Relaxed structures from a DFT study of the aqueous oxidation of the Si-H bond of Si(OH)-H on an edge of a ten-atom cage cut from silicon and capped with H, as on a (100) face (a cluster model of silicon) by HO2⁻; 3 further explicit waters, multistep oxidation

They can include metastable forms and fragments. Learned potentials proposed many of the starting structures.

The reactants' complex (23 H, 6 O and 10 Si atoms, charge -1, singlet), relaxed in B3LYP-D4 in a continuum of water:
39
pbc="F F F"
O 0.705 -2.046 0.232
Si 0.707 -0.978 -0.982
H 1.356 -1.523 -2.221
Si -1.48 -0.336 -1.607
Si -2.553 0.72 0.192
Si -1.356 2.639 0.823
Si -1.304 4.127 -0.991
Si -0.258 3.104 -2.826
Si -1.447 1.168 -3.41
Si 1.928 2.504 -2.222
Si 1.883 0.994 -0.425
Si 0.843 2.051 1.394
O 1.889 -1.656 2.512
O 2.239 -2.992 2.939
O 2.241 -4.243 0.324
O -0.216 -3.793 3.684
O -1.411 -3.088 1.359
H 1.369 -3.343 3.282
H -2.287 -1.531 -2.003
H -3.947 1.105 -0.171
H -2.643 -0.21 1.355
H -2.026 3.296 1.984
H -2.692 4.528 -1.359
H -0.564 5.363 -0.612
H -0.228 4.051 -3.979
H -0.804 0.534 -4.597
H -2.836 1.538 -3.803
H 2.613 1.888 -3.394
H 2.695 3.729 -1.854
H 3.292 0.672 -0.043
H 0.82 1.145 2.576
H 1.589 3.28 1.791
H -0.713 -3.575 2.849
H 1.651 -3.464 0.143
H 2.466 -4.083 1.26
H 1.447 -1.8 1.606
H -0.301 -4.753 3.789
H -0.629 -2.656 0.889
H -2.039 -2.367 1.519

The products' complex (23 H, 6 O and 10 Si atoms, charge -1, singlet), relaxed in B3LYP-D4 in a continuum of water:
39
pbc="F F F"
O 1.866 1.399 -1.446
Si 1.226 0.525 -0.172
H 1.344 4.438 -0.572
Si 0.959 -1.652 -1.047
Si -0.223 -2.991 0.474
Si -2.344 -2.073 0.885
Si -3.522 -1.956 -1.142
Si -2.363 -0.591 -2.66
Si -0.257 -1.551 -3.05
Si -2.133 1.557 -1.739
Si -0.921 1.435 0.266
Si -2.157 0.102 1.747
O 2.14 0.561 1.149
O 2.204 3.992 -0.594
O 2.779 3.008 1.891
O 4.317 -0.972 1.196
O 1.44 -0.508 3.487
H 2.391 3.75 0.35
H 2.285 -2.289 -1.315
H 0.531 -3.112 1.752
H -0.398 -4.368 -0.069
H -3.092 -2.939 1.844
H -3.684 -3.322 -1.716
H -4.886 -1.406 -0.9
H -3.127 -0.516 -3.941
H -0.449 -2.909 -3.635
H 0.486 -0.738 -4.055
H -3.492 2.134 -1.526
H -1.428 2.438 -2.713
H -0.809 2.811 0.842
H -1.503 0.054 3.087
H -3.525 0.658 1.955
H 2 2.36 -1.251
H 2.153 3.273 2.581
H 2.533 2.058 1.662
H 3.498 -0.399 1.164
H 4 -1.861 0.979
H 1.653 -0.106 2.597
H 0.507 -0.295 3.635

An intermediate (23 H, 6 O and 10 Si atoms, charge -1, singlet), relaxed in B3LYP-D4 in a continuum of water:
39
pbc="F F F"
O 1.435 2.276 -1.41
Si 0.315 1.315 -0.519
H -0.78 2.4 -0.738
Si 0.169 1.433 1.839
Si -2 2.155 2.375
Si -3.584 0.652 1.511
Si -3.234 -1.428 2.54
Si -1.073 -2.204 2.048
Si 0.474 -0.645 2.885
Si -0.903 -2.469 -0.28
Si -1.166 -0.379 -1.311
Si -3.338 0.355 -0.805
O 1.565 -0.04 -0.508
O 2.836 0.266 0.155
O 4.162 -0.193 -3.919
O 2.157 -1.519 -2.667
O 4.029 1.692 -1.871
H 1.067 3.141 -1.638
H 1.12 2.414 2.451
H -2.209 2.24 3.851
H -2.258 3.519 1.829
H -4.966 1.126 1.822
H -4.249 -2.411 2.063
H -3.406 -1.301 4.017
H -0.874 -3.522 2.724
H 0.263 -0.553 4.361
H 1.856 -1.165 2.687
H 0.406 -3.095 -0.617
H -1.96 -3.438 -0.7
H -1.102 -0.561 -2.796
H -4.364 -0.637 -1.247
H -3.65 1.631 -1.51
H 3.357 0.718 -0.557
H 3.476 -0.766 -3.489
H 4.988 -0.696 -3.857
H 2.304 -2.419 -2.341
H 1.934 -0.982 -1.858
H 3.095 2.011 -1.88
H 4.108 1.079 -2.638
